Relaxed crystal structures

Mg2Al2O5 (Ima2), relaxed in r2SCAN:
{"group": "Ima2", "cell": {"a": 13.153, "b": 5.155, "c": 5.133}, "sites": [["Mg", "8c", 0.1106, 0.0255, 0], ["Al", "4a", 0, 0, 0.4542], ["Al", "4b", 0.25, 0.5559, 0.0181], ["O", "4b", 0.25, 0.6259, 0.367], ["O", "8c", 0.0296, 0.7489, 0.1966], ["O", "8c", 0.142, 0.1063, 0.4118]]}
